Relaxed structures from a DFT study of W on Zr's site in free-standing monolayer 1T-ZrS2

They can include metastable forms and reference structures, such as a clean host or a free molecule. Learned potentials proposed many of the starting structures, and made any amorphous part.

A slab (S72WZr35, charge +2), relaxed in r2SCAN+rVV10:
108
Lattice="22.0701 0 0 -11.035 19.1132 0 0 0 19" pbc="T T F"
S -1.848 7.403 8.032
S 1.849 7.403 8.032
S -3.697 10.607 8.017
S 0 10.604 7.991
S 3.698 10.607 8.018
S -5.547 13.811 8.028
S -1.851 13.813 7.99
S 1.851 13.812 7.99
S 5.548 13.81 8.027
S -3.699 17.015 8.029
S 0 17.014 8.017
S 3.699 17.014 8.028
S 1.732 1.004 8.122
S 5.435 1.035 8.12
S 16.634 1.036 8.115
S 20.338 1.006 8.11
S 9.182 1.073 8.061
S 12.887 1.073 8.06
S 0 4.185 8.137
S 3.612 4.191 8.123
S 7.333 4.234 8.091
S 11.035 4.244 8.082
S 14.737 4.234 8.09
S 18.458 4.191 8.121
S 5.52 7.416 8.061
S 9.193 7.434 8.081
S 12.877 7.434 8.081
S 16.55 7.417 8.06
S 7.373 10.624 8.058
S 11.035 10.645 8.088
S 14.698 10.624 8.057
S 9.214 13.888 8.114
S 12.857 13.889 8.115
S -7.41 17.021 8.131
S 7.411 17.019 8.128
S 11.038 17.109 8.098
W 11.026 19.098 9.194
Zr 0.002 6.409 9.446
Zr -1.84 9.566 9.44
Zr 1.842 9.565 9.442
Zr -3.671 12.736 9.438
Zr 0 12.741 9.406
Zr 3.67 12.735 9.437
Zr -5.482 15.911 9.44
Zr -1.83 15.924 9.44
Zr 1.828 15.926 9.438
Zr 5.48 15.908 9.437
Zr 7.377 0.019 9.491
Zr 11.034 0.001 9.497
Zr 14.691 0.02 9.488
Zr 5.507 3.18 9.532
Zr 9.195 3.193 9.524
Zr 12.875 3.193 9.524
Zr 16.563 3.184 9.532
Zr 3.704 6.378 9.49
Zr 7.362 6.366 9.524
Zr 11.035 6.371 9.512
Zr 14.706 6.368 9.523
Zr 18.366 6.382 9.488
Zr -5.517 9.555 9.496
Zr 5.517 9.555 9.497
Zr 9.203 9.553 9.522
Zr 12.867 9.555 9.522
Zr 7.36 12.712 9.486
Zr 14.711 12.713 9.483
Zr 11.036 12.753 9.53
Zr -1.817 3.259 9.679
Zr 1.816 3.254 9.679
Zr -9.118 15.904 9.669
Zr 9.119 15.904 9.664
Zr -7.307 19.061 9.669
Zr 7.301 19.062 9.661
S -0.002 1.913 10.892
S 11.035 2.111 10.945
S -3.661 8.5 10.912
S 0 8.504 10.889
S 3.661 8.501 10.913
S 7.345 8.502 10.945
S 14.725 8.503 10.944
S -5.505 11.695 10.91
S -1.83 11.687 10.869
S 1.831 11.688 10.87
S 5.506 11.696 10.91
S -3.672 14.862 10.886
S 0.001 14.856 10.869
S 3.673 14.863 10.885
S -1.844 18.034 10.912
S 1.845 18.034 10.911
S -9.385 18.155 10.886
S 9.387 18.159 10.882
S 3.659 2.11 11.01
S 7.349 2.109 10.955
S 14.721 2.108 10.953
S 18.412 2.106 11.006
S -1.817 5.348 10.989
S 1.816 5.347 10.989
S 5.501 5.311 10.955
S 9.194 5.308 10.959
S 12.877 5.309 10.959
S 16.569 5.311 10.954
S 11.035 8.499 10.958
S 9.186 11.695 10.951
S 12.885 11.695 10.951
S -7.314 14.868 10.984
S 7.316 14.871 10.983
S 11.034 14.893 11.001
S -5.5 18.013 10.985
S 5.502 18.014 10.981

A slab (S72WZr35, net moment 2 μB), relaxed in r2SCAN+rVV10:
108
Lattice="22.0701 0 0 -11.035 19.1132 0 0 0 19" pbc="T T F"
S 20.316 1.007 8.018
S 16.571 1.052 8.049
S 0.021 4.231 8.035
S 18.406 4.233 8.042
S 1.733 1.003 8.086
S 5.476 1.047 8.084
S 9.187 1.058 8.073
S 12.881 1.057 8.073
S 3.659 4.224 8.058
S 7.349 4.245 8.069
S 11.037 4.247 8.071
S 14.722 4.242 8.063
S -1.836 7.429 8.055
S 1.84 7.427 8.06
S 5.515 7.43 8.068
S 9.195 7.437 8.079
S 12.875 7.435 8.073
S 16.556 7.431 8.066
S -3.681 10.623 8.069
S -0.003 10.62 8.066
S 3.683 10.62 8.07
S 7.361 10.628 8.078
S 11.033 10.631 8.082
S 14.709 10.63 8.077
S -5.531 13.82 8.077
S -1.845 13.808 8.075
S 1.84 13.809 8.074
S 5.526 13.809 8.077
S 9.207 13.833 8.077
S 12.862 13.846 8.097
S -7.404 17.012 8.093
S -3.698 16.989 8.075
S -0.001 16.988 8.075
S 3.686 16.988 8.071
S 7.38 16.975 8.052
S 11.031 17.106 8.093
Zr 18.464 0.004 9.448
Zr 20.266 3.12 9.44
Zr 7.33 0.001 9.508
Zr 11.035 0.001 9.511
Zr 14.741 0.001 9.509
Zr 1.83 3.173 9.499
Zr 5.508 3.17 9.498
Zr 9.194 3.18 9.504
Zr 12.883 3.179 9.505
Zr 16.575 3.174 9.483
Zr -3.664 6.347 9.495
Zr -0.011 6.356 9.492
Zr 3.676 6.366 9.498
Zr 7.356 6.365 9.513
Zr 11.039 6.369 9.513
Zr 14.724 6.367 9.503
Zr -5.518 9.557 9.507
Zr -1.845 9.553 9.506
Zr 1.834 9.553 9.498
Zr 5.516 9.556 9.512
Zr 9.201 9.56 9.523
Zr 12.879 9.561 9.511
Zr -3.689 12.746 9.513
Zr -0.004 12.744 9.509
Zr 3.678 12.748 9.508
Zr 7.358 12.744 9.516
Zr -7.371 12.766 9.514
Zr 11.045 12.757 9.519
Zr -5.539 15.941 9.524
Zr -1.849 15.935 9.515
Zr 1.839 15.934 9.518
Zr 5.521 15.945 9.512
Zr 9.196 15.937 9.516
W 11.037 19.105 9.494
Zr -9.23 15.991 9.566
Zr -7.429 19.11 9.553
S 0.001 2.005 10.907
S 7.345 2.125 10.946
S 11.037 2.126 10.947
S 14.737 2.125 10.939
S 18.439 2.099 10.911
S -1.828 5.264 10.911
S 1.826 5.279 10.935
S 5.505 5.303 10.94
S 9.193 5.305 10.948
S 12.882 5.305 10.945
S 16.567 5.291 10.934
S -3.675 8.481 10.937
S 0 8.48 10.935
S 3.673 8.483 10.941
S 14.716 8.491 10.948
S -5.524 11.683 10.947
S -1.842 11.678 10.945
S 1.84 11.676 10.943
S 3.689 14.871 10.95
S -1.849 18.057 10.947
S 1.849 18.057 10.947
S 5.562 18.068 10.925
S 9.303 18.116 10.917
S 3.653 2.134 10.956
S 7.352 8.494 10.951
S 11.038 8.495 10.954
S 5.522 11.686 10.951
S 9.195 11.69 10.956
S 12.871 11.687 10.958
S -7.373 14.882 10.965
S -3.691 14.873 10.952
S -0.003 14.867 10.95
S 7.377 14.893 10.955
S 11.015 14.885 10.972
S -9.284 18.106 10.982
S -5.541 18.061 10.959

A slab (S72WZr35, net moment 4 μB), relaxed in r2SCAN+rVV10:
108
Lattice="22.0701 0 0 -11.035 19.1132 0 0 0 19" pbc="T T F"
S 1.76 1.016 8.04
S 20.312 1.015 8.039
S 11.035 10.629 8.049
S 7.379 17.004 8.05
S 11.035 17.082 8.036
S 5.487 1.05 8.06
S 9.187 1.056 8.06
S 12.882 1.056 8.06
S 16.583 1.05 8.058
S 0.001 4.221 8.052
S 3.653 4.228 8.059
S 7.346 4.242 8.052
S 11.035 4.244 8.055
S 14.723 4.242 8.052
S 18.418 4.227 8.058
S -1.829 7.421 8.064
S 1.83 7.422 8.064
S 5.509 7.429 8.059
S 9.193 7.434 8.053
S 12.877 7.434 8.054
S 16.562 7.429 8.059
S -3.675 10.62 8.062
S 0 10.614 8.066
S 3.676 10.62 8.062
S 7.355 10.628 8.057
S 14.715 10.629 8.058
S -5.523 13.819 8.065
S -1.842 13.806 8.066
S 1.842 13.806 8.065
S 5.522 13.818 8.062
S 9.2 13.836 8.054
S 12.87 13.837 8.056
S -7.379 17.004 8.053
S -3.694 16.987 8.065
S 0 16.987 8.062
S 3.693 16.988 8.063
W -0.001 -0.001 9.504
Zr 3.575 0.001 9.501
Zr 7.316 0.001 9.499
Zr 11.035 0 9.498
Zr 14.754 0.001 9.498
Zr 18.494 -0.001 9.499
Zr -1.787 3.097 9.5
Zr 1.791 3.103 9.499
Zr 5.486 3.167 9.479
Zr 9.186 3.177 9.489
Zr 12.884 3.177 9.49
Zr 16.585 3.168 9.477
Zr -3.658 6.336 9.498
Zr -0.001 6.336 9.518
Zr 3.661 6.34 9.498
Zr 7.346 6.366 9.49
Zr 11.036 6.371 9.491
Zr 14.726 6.366 9.489
Zr -1.842 9.545 9.507
Zr 1.84 9.545 9.505
Zr -5.518 9.557 9.497
Zr 5.518 9.557 9.497
Zr 9.195 9.568 9.487
Zr 12.877 9.57 9.487
Zr -3.691 12.748 9.506
Zr -0.001 12.743 9.503
Zr 3.689 12.747 9.504
Zr -7.377 12.779 9.497
Zr 7.376 12.774 9.494
Zr 11.035 12.777 9.474
Zr -5.551 15.948 9.519
Zr -1.851 15.936 9.507
Zr 1.847 15.936 9.506
Zr 5.546 15.946 9.515
Zr 9.242 16.012 9.495
Zr 12.82 16.015 9.497
S 3.656 2.112 10.946
S 7.342 2.126 10.933
S 11.034 2.127 10.933
S 14.728 2.126 10.932
S 18.415 2.11 10.944
S -1.834 5.278 10.938
S 1.835 5.278 10.938
S 5.514 5.297 10.932
S 9.193 5.308 10.929
S 12.877 5.308 10.929
S 16.557 5.296 10.932
S -3.68 8.485 10.936
S 0.001 8.483 10.944
S 3.68 8.486 10.936
S 7.36 8.494 10.932
S 11.035 8.499 10.927
S 14.71 8.494 10.932
S -5.527 11.685 10.935
S -1.841 11.679 10.94
S 1.842 11.679 10.94
S 5.527 11.685 10.935
S 9.206 11.691 10.928
S 12.864 11.692 10.929
S -7.382 14.885 10.938
S -3.688 14.871 10.944
S 0.001 14.868 10.94
S 3.689 14.871 10.943
S 7.382 14.885 10.935
S 11.034 14.891 10.941
S -5.547 18.063 10.941
S -1.847 18.057 10.936
S 1.847 18.057 10.935
S 5.547 18.062 10.938
S 0.001 2.034 10.96
S -9.274 18.095 10.964
S 9.273 18.093 10.961

A slab (S72WZr35, charge +1, net moment 1 μB), relaxed in r2SCAN+rVV10:
108
Lattice="22.0701 0 0 -11.035 19.1132 0 0 0 19" pbc="T T F"
S -0.001 10.611 8.038
S 3.687 10.612 8.047
S -1.847 13.807 8.039
S 1.844 13.807 8.034
S 5.535 13.806 8.041
S -0.002 17.001 8.047
S 3.689 17.003 8.041
S 7.387 17.007 8.034
S 1.711 0.988 8.112
S 20.353 0.994 8.078
S 5.474 1.06 8.082
S 9.183 1.068 8.073
S 12.882 1.069 8.068
S 16.582 1.067 8.053
S 0.009 4.205 8.059
S 3.655 4.21 8.081
S 7.342 4.239 8.093
S 11.033 4.248 8.089
S 14.724 4.241 8.083
S 18.411 4.221 8.067
S -1.841 7.415 8.05
S 1.842 7.413 8.052
S 5.516 7.419 8.072
S 9.195 7.431 8.089
S 12.872 7.432 8.086
S 16.553 7.422 8.071
S -3.686 10.614 8.05
S 7.367 10.623 8.068
S 11.035 10.631 8.083
S 14.704 10.624 8.071
S -5.534 13.811 8.05
S 9.215 13.828 8.054
S 12.861 13.835 8.067
S -7.389 17.019 8.06
S -3.694 17.003 8.053
S 11.037 17.13 8.079
W 0.002 0.001 9.503
Zr 7.358 0 9.504
Zr 11.036 0 9.5
Zr 14.714 -0.001 9.496
Zr 18.392 0.008 9.468
Zr -1.831 3.17 9.496
Zr 1.834 3.191 9.527
Zr 5.513 3.183 9.539
Zr 9.195 3.187 9.527
Zr 12.875 3.187 9.523
Zr 16.557 3.188 9.52
Zr -3.675 6.365 9.502
Zr -0.005 6.369 9.48
Zr 3.679 6.372 9.503
Zr 7.357 6.369 9.526
Zr 11.036 6.372 9.532
Zr 14.715 6.372 9.519
Zr -5.518 9.556 9.501
Zr -1.841 9.556 9.482
Zr 1.838 9.556 9.477
Zr 5.518 9.557 9.5
Zr 9.197 9.557 9.523
Zr 12.875 9.558 9.519
Zr -7.36 12.748 9.502
Zr -3.679 12.741 9.483
Zr 0 12.742 9.469
Zr 3.678 12.744 9.473
Zr 7.356 12.743 9.497
Zr 11.039 12.745 9.521
Zr -9.205 15.942 9.497
Zr -5.522 15.925 9.48
Zr -1.84 15.927 9.478
Zr 1.841 15.926 9.474
Zr 5.523 15.931 9.463
Zr 9.203 15.924 9.469
Zr -7.355 19.106 9.528
S -0.002 1.984 10.92
S 14.73 2.11 10.948
S 18.425 2.095 10.938
S -1.824 5.277 10.932
S 1.82 5.284 10.945
S -3.669 8.489 10.931
S 0.001 8.482 10.918
S 3.668 8.491 10.932
S -5.518 11.691 10.932
S -1.837 11.682 10.916
S 1.84 11.682 10.911
S 5.518 11.694 10.928
S 9.192 11.701 10.948
S -7.377 14.895 10.933
S -3.689 14.873 10.918
S 0.002 14.866 10.911
S 3.693 14.874 10.908
S 7.381 14.903 10.918
S 11.027 14.909 10.938
S -5.549 18.048 10.946
S -1.848 18.045 10.932
S 1.852 18.045 10.928
S -9.318 18.12 10.921
S 5.562 18.054 10.917
S 9.322 18.125 10.886
S 3.647 2.106 10.964
S 7.346 2.11 10.959
S 11.037 2.113 10.953
S 5.5 5.308 10.959
S 9.191 5.306 10.966
S 12.881 5.306 10.962
S 16.569 5.301 10.951
S 7.348 8.502 10.953
S 11.036 8.503 10.962
S 14.721 8.499 10.952
S 12.876 11.698 10.952

A slab (S72WZr35, charge +2), relaxed in HSE06:
108
Lattice="22.0655 0 0 -11.0328 19.1093 0 0 0 19" pbc="T T F"
S -1.847 7.408 8.042
S 1.848 7.408 8.043
S -3.694 10.606 8.035
S 0 10.606 8.014
S 3.695 10.606 8.036
S -5.541 13.804 8.04
S -1.847 13.807 8.013
S 1.848 13.807 8.013
S 5.542 13.804 8.041
S -3.692 17.008 8.04
S 0 17.007 8.035
S 3.693 17.007 8.041
S 1.732 1.004 8.097
S 5.437 1.034 8.118
S 16.629 1.033 8.118
S 20.333 1.004 8.095
S 9.183 1.071 8.068
S 12.883 1.07 8.068
S 0.001 4.192 8.136
S 3.612 4.193 8.122
S 7.333 4.234 8.095
S 11.033 4.243 8.088
S 14.733 4.234 8.094
S 18.454 4.193 8.121
S 5.519 7.418 8.069
S 9.191 7.433 8.088
S 12.875 7.433 8.088
S 16.547 7.418 8.068
S 7.368 10.621 8.069
S 11.033 10.642 8.095
S 14.697 10.621 8.067
S 9.208 13.883 8.119
S 12.858 13.883 8.118
S -7.401 17.012 8.13
S 7.402 17.011 8.131
S 11.033 17.104 8.077
W 11.032 19.091 9.147
Zr 0 6.414 9.447
Zr 0 12.739 9.426
Zr -5.475 15.903 9.441
Zr 5.476 15.903 9.442
Zr 7.379 0.02 9.489
Zr 11.033 0.002 9.504
Zr 14.687 0.02 9.489
Zr 5.502 3.179 9.525
Zr 9.192 3.193 9.522
Zr 12.874 3.193 9.522
Zr 16.564 3.18 9.524
Zr 3.705 6.379 9.488
Zr 7.362 6.364 9.523
Zr 11.033 6.369 9.511
Zr 14.705 6.364 9.521
Zr 18.361 6.379 9.487
Zr -5.515 9.552 9.503
Zr -1.841 9.565 9.452
Zr 1.841 9.565 9.453
Zr 5.516 9.552 9.505
Zr 9.202 9.551 9.523
Zr 12.864 9.551 9.522
Zr -3.669 12.732 9.451
Zr 3.669 12.732 9.452
Zr 7.358 12.706 9.488
Zr 14.708 12.706 9.486
Zr 11.033 12.753 9.526
Zr -1.827 15.921 9.452
Zr 1.828 15.921 9.452
Zr -1.813 3.262 9.667
Zr 1.813 3.262 9.668
Zr -9.109 15.898 9.658
Zr 9.109 15.899 9.659
Zr -7.298 19.052 9.655
Zr 7.298 19.052 9.656
S -9.394 18.159 10.85
S 0 1.9 10.856
S 7.345 2.109 10.943
S 11.033 2.113 10.939
S 14.721 2.109 10.943
S 5.499 5.307 10.944
S 16.567 5.307 10.943
S -3.662 8.494 10.911
S 0 8.498 10.891
S 3.662 8.494 10.912
S 7.346 8.498 10.939
S 14.72 8.498 10.938
S -5.508 11.692 10.91
S -1.832 11.683 10.878
S 1.832 11.683 10.879
S 5.509 11.692 10.912
S 9.186 11.694 10.943
S 12.88 11.694 10.942
S -3.674 14.861 10.888
S 0 14.855 10.878
S 3.675 14.861 10.889
S -1.847 18.034 10.911
S 1.847 18.034 10.911
S 9.395 18.16 10.85
S 3.653 2.105 10.987
S 18.413 2.105 10.987
S -1.816 5.343 10.978
S 1.816 5.343 10.979
S 9.192 5.307 10.951
S 12.875 5.307 10.95
S 11.033 8.496 10.951
S -7.314 14.868 10.975
S 7.315 14.868 10.977
S 11.033 14.896 10.982
S -5.503 18.011 10.973
S 5.503 18.011 10.974

A slab (S72WZr35, charge +1, net moment 1 μB), relaxed in HSE06:
108
Lattice="22.0655 0 0 -11.0328 19.1093 0 0 0 19" pbc="T T F"
S 16.588 1.047 8.043
S 12.871 1.062 8.043
S 14.714 4.237 8.044
S 18.414 4.221 8.038
S -1.845 7.413 8.026
S 1.842 7.407 8.041
S 12.865 7.428 8.047
S 16.55 7.42 8.039
S -3.687 10.611 8.023
S -0.004 10.607 8.016
S 3.686 10.61 8.03
S 7.355 10.616 8.044
S 11.026 10.625 8.045
S 14.7 10.624 8.04
S -5.536 13.805 8.027
S -1.849 13.802 8.016
S 1.843 13.804 8.017
S 5.526 13.809 8.03
S 9.201 13.842 8.045
S 12.862 13.837 8.041
S -3.698 17.001 8.042
S -0.002 16.996 8.03
S 3.689 16.99 8.03
S 1.735 1.001 8.065
S 5.438 1.046 8.117
S 20.323 0.992 8.056
S 9.174 1.068 8.056
S 0.045 4.2 8.08
S 3.625 4.187 8.116
S 7.325 4.229 8.091
S 11.02 4.24 8.063
S 5.512 7.411 8.056
S 9.182 7.424 8.063
S -7.373 17.048 8.082
S 7.374 16.996 8.05
S 11.021 17.104 8.058
W 0.121 0.07 9.337
Zr 1.835 9.558 9.447
Zr 0.003 12.741 9.438
Zr -1.838 15.919 9.447
Zr 7.384 0.004 9.476
Zr 14.723 0.003 9.457
Zr 5.51 3.181 9.546
Zr 9.194 3.19 9.51
Zr 12.874 3.185 9.483
Zr 16.555 3.17 9.462
Zr 20.236 3.157 9.468
Zr -0.033 6.387 9.452
Zr 3.696 6.393 9.476
Zr 7.36 6.367 9.51
Zr 11.036 6.372 9.486
Zr 14.71 6.365 9.472
Zr 18.378 6.355 9.478
Zr 16.54 9.549 9.466
Zr -1.848 9.559 9.454
Zr 5.52 9.57 9.481
Zr 9.195 9.557 9.484
Zr 12.867 9.557 9.473
Zr -3.678 12.729 9.454
Zr 3.678 12.742 9.455
Zr 7.364 12.75 9.459
Zr 14.692 12.739 9.48
Zr 11.023 12.752 9.464
Zr -5.517 15.888 9.453
Zr 1.841 15.924 9.454
Zr 5.518 15.926 9.461
Zr 12.852 15.947 9.471
Zr 9.191 15.958 9.511
Zr 0.015 19.105 9.48
Zr 7.383 19.09 9.509
Zr 1.824 3.267 9.638
Zr -7.292 19.055 9.639
S 9.336 18.13 10.841
S -0.013 1.959 10.888
S 7.355 2.103 10.941
S 11.038 2.113 10.917
S 14.725 2.114 10.901
S 18.415 2.115 10.907
S -1.833 5.283 10.895
S 5.498 5.318 10.941
S 9.194 5.308 10.934
S 12.876 5.305 10.912
S 16.554 5.293 10.901
S -3.675 8.488 10.89
S -0.005 8.489 10.885
S 3.663 8.491 10.903
S 7.349 8.503 10.918
S 11.032 8.498 10.913
S 14.71 8.492 10.901
S -5.519 11.682 10.891
S -1.839 11.677 10.88
S 1.833 11.677 10.878
S 5.516 11.688 10.896
S 9.193 11.696 10.902
S 12.862 11.689 10.903
S -7.373 14.88 10.897
S -3.684 14.86 10.886
S -0.003 14.858 10.878
S 3.679 14.864 10.888
S 7.364 14.879 10.908
S 11.039 14.89 10.909
S -1.848 18.036 10.903
S 1.848 18.043 10.895
S 5.535 18.048 10.907
S -9.342 18.119 10.889
S 3.65 2.108 10.984
S 1.809 5.33 10.968
S -5.512 18.011 10.969

A slab (S72WZr35, net moment 2 μB), relaxed in HSE06:
108
Lattice="22.0655 0 0 -11.0328 19.1093 0 0 0 19" pbc="T T F"
S 20.311 1.013 8.019
S 16.567 1.054 8.037
S 0.024 4.231 8.046
S 18.404 4.235 8.038
S 7.381 16.974 8.043
S 1.744 1.003 8.101
S 5.475 1.047 8.101
S 9.18 1.058 8.076
S 12.874 1.058 8.061
S 3.66 4.22 8.073
S 7.344 4.242 8.078
S 11.029 4.246 8.068
S 14.717 4.243 8.053
S -1.833 7.426 8.057
S 1.841 7.42 8.066
S 5.512 7.424 8.073
S 9.19 7.433 8.077
S 12.871 7.434 8.067
S 16.554 7.431 8.062
S -3.679 10.622 8.067
S -0.003 10.615 8.062
S 3.682 10.613 8.063
S 7.36 10.623 8.071
S 11.031 10.628 8.075
S 14.707 10.63 8.074
S -5.529 13.82 8.082
S -1.847 13.806 8.071
S 1.838 13.804 8.06
S 5.527 13.804 8.062
S 9.208 13.83 8.069
S 12.864 13.845 8.098
S -7.396 17.01 8.107
S -3.7 16.988 8.083
S -0.006 16.986 8.067
S 3.685 16.985 8.054
S 11.037 17.099 8.097
Zr 18.46 0.005 9.434
Zr 20.259 3.121 9.436
Zr 7.329 0.001 9.512
Zr 11.033 0 9.498
Zr 14.737 0.001 9.486
Zr 1.83 3.173 9.505
Zr 5.508 3.169 9.509
Zr 9.193 3.179 9.501
Zr 12.88 3.179 9.488
Zr 16.569 3.174 9.465
Zr -3.664 6.347 9.486
Zr -0.011 6.356 9.494
Zr 3.675 6.365 9.501
Zr 7.355 6.364 9.511
Zr 11.037 6.368 9.501
Zr 14.72 6.366 9.488
Zr -5.516 9.555 9.497
Zr -1.844 9.551 9.497
Zr 1.834 9.551 9.489
Zr 5.516 9.554 9.5
Zr 9.199 9.558 9.51
Zr 12.876 9.558 9.499
Zr -3.687 12.744 9.507
Zr -0.004 12.741 9.493
Zr 3.678 12.745 9.486
Zr 7.357 12.742 9.498
Zr -7.368 12.762 9.509
Zr 11.043 12.754 9.506
Zr -5.536 15.936 9.529
Zr -1.847 15.931 9.507
Zr 1.839 15.931 9.495
Zr 5.521 15.941 9.49
Zr 9.197 15.934 9.501
W 11.033 19.105 9.499
Zr -9.226 15.988 9.564
Zr -7.426 19.104 9.565
S -0.006 2.01 10.903
S 7.349 2.125 10.943
S 11.039 2.124 10.928
S 14.733 2.122 10.912
S 18.427 2.1 10.89
S -1.833 5.265 10.9
S 1.824 5.281 10.932
S 5.507 5.305 10.937
S 9.196 5.305 10.936
S 12.881 5.303 10.923
S 16.561 5.289 10.912
S -3.675 8.48 10.921
S 0 8.482 10.923
S 3.673 8.487 10.929
S 7.352 8.496 10.936
S 11.036 8.494 10.935
S 14.713 8.488 10.927
S -5.521 11.678 10.933
S -1.838 11.676 10.928
S 1.842 11.677 10.92
S 5.52 11.687 10.926
S 9.192 11.688 10.933
S 12.867 11.683 10.94
S -3.684 14.866 10.942
S 0.003 14.864 10.928
S 3.688 14.868 10.92
S 7.371 14.89 10.928
S -1.841 18.051 10.934
S 1.852 18.052 10.92
S 5.556 18.063 10.898
S 9.288 18.108 10.902
S 3.653 2.134 10.957
S -7.37 14.874 10.958
S 11.01 14.878 10.954
S -9.278 18.095 10.981
S -5.534 18.054 10.96

A slab (S72WZr35, charge -1, net moment 3 μB), relaxed in r2SCAN+rVV10:
108
Lattice="22.0701 0 0 -11.035 19.1132 0 0 0 19" pbc="T T F"
S 1.76 1.017 8.039
S 20.31 1.016 8.039
S 11.036 17.078 8.037
S 5.489 1.05 8.062
S 16.58 1.05 8.061
S 9.189 1.056 8.065
S 12.881 1.056 8.066
S 0.001 4.223 8.057
S 3.653 4.229 8.063
S 7.348 4.243 8.058
S 11.035 4.244 8.062
S 14.721 4.243 8.057
S 18.417 4.229 8.062
S -1.83 7.423 8.071
S 1.83 7.423 8.071
S 5.509 7.429 8.066
S 9.193 7.434 8.062
S 12.877 7.434 8.062
S 16.561 7.429 8.065
S -3.675 10.62 8.069
S 0 10.615 8.074
S 3.675 10.62 8.07
S 7.355 10.627 8.065
S 11.035 10.628 8.057
S 14.715 10.628 8.066
S -5.522 13.817 8.07
S -1.842 13.805 8.073
S 1.841 13.805 8.073
S 5.521 13.818 8.069
S 9.2 13.834 8.061
S 12.871 13.835 8.062
S -7.377 17.001 8.056
S -3.692 16.986 8.07
S 0 16.986 8.069
S 3.692 16.987 8.07
S 7.378 17.001 8.055
Zr 3.576 0 9.5
Zr 7.317 0.001 9.503
Zr 11.034 0 9.504
Zr 14.751 0.001 9.504
Zr 18.49 0.001 9.498
Zr -1.791 3.098 9.501
Zr 1.788 3.099 9.501
Zr 5.486 3.167 9.479
Zr 9.185 3.178 9.496
Zr 12.883 3.178 9.497
Zr 16.581 3.169 9.478
Zr -3.659 6.339 9.503
Zr 0 6.335 9.525
Zr 3.66 6.339 9.505
Zr 7.345 6.366 9.497
Zr 11.035 6.372 9.497
Zr 14.725 6.367 9.497
Zr -1.841 9.544 9.513
Zr 1.84 9.544 9.513
Zr -5.518 9.557 9.503
Zr 5.518 9.557 9.504
Zr 9.194 9.569 9.497
Zr 12.876 9.57 9.496
Zr -3.69 12.748 9.512
Zr 0 12.742 9.513
Zr 3.69 12.746 9.512
Zr -7.375 12.777 9.505
Zr 7.377 12.776 9.501
Zr 11.035 12.778 9.479
Zr -5.549 15.947 9.524
Zr -1.851 15.935 9.512
Zr 1.848 15.935 9.511
Zr 5.546 15.945 9.522
Zr 9.243 16.016 9.501
Zr 12.822 16.013 9.501
W -11.033 19.109 9.498
S 3.656 2.11 10.946
S 7.342 2.127 10.936
S 11.035 2.127 10.939
S 14.728 2.127 10.936
S 18.413 2.111 10.945
S -1.836 5.277 10.942
S 1.835 5.277 10.943
S 5.513 5.295 10.936
S 9.193 5.307 10.936
S 12.877 5.308 10.935
S 16.557 5.295 10.936
S -3.68 8.484 10.942
S 3.68 8.485 10.942
S 7.36 8.493 10.94
S 11.035 8.498 10.935
S 14.711 8.493 10.939
S -5.527 11.684 10.942
S -1.842 11.679 10.948
S 1.842 11.679 10.948
S 5.527 11.684 10.941
S 9.206 11.692 10.936
S 12.864 11.691 10.936
S -7.382 14.885 10.942
S -3.688 14.871 10.95
S 0 14.869 10.947
S 3.689 14.872 10.949
S 7.383 14.885 10.941
S 11.035 14.891 10.946
S -5.547 18.064 10.942
S -1.847 18.058 10.942
S 1.847 18.057 10.942
S 5.548 18.064 10.941
S -0.001 2.031 10.959
S 0 8.483 10.951
S -9.273 18.096 10.963
S 9.274 18.097 10.96
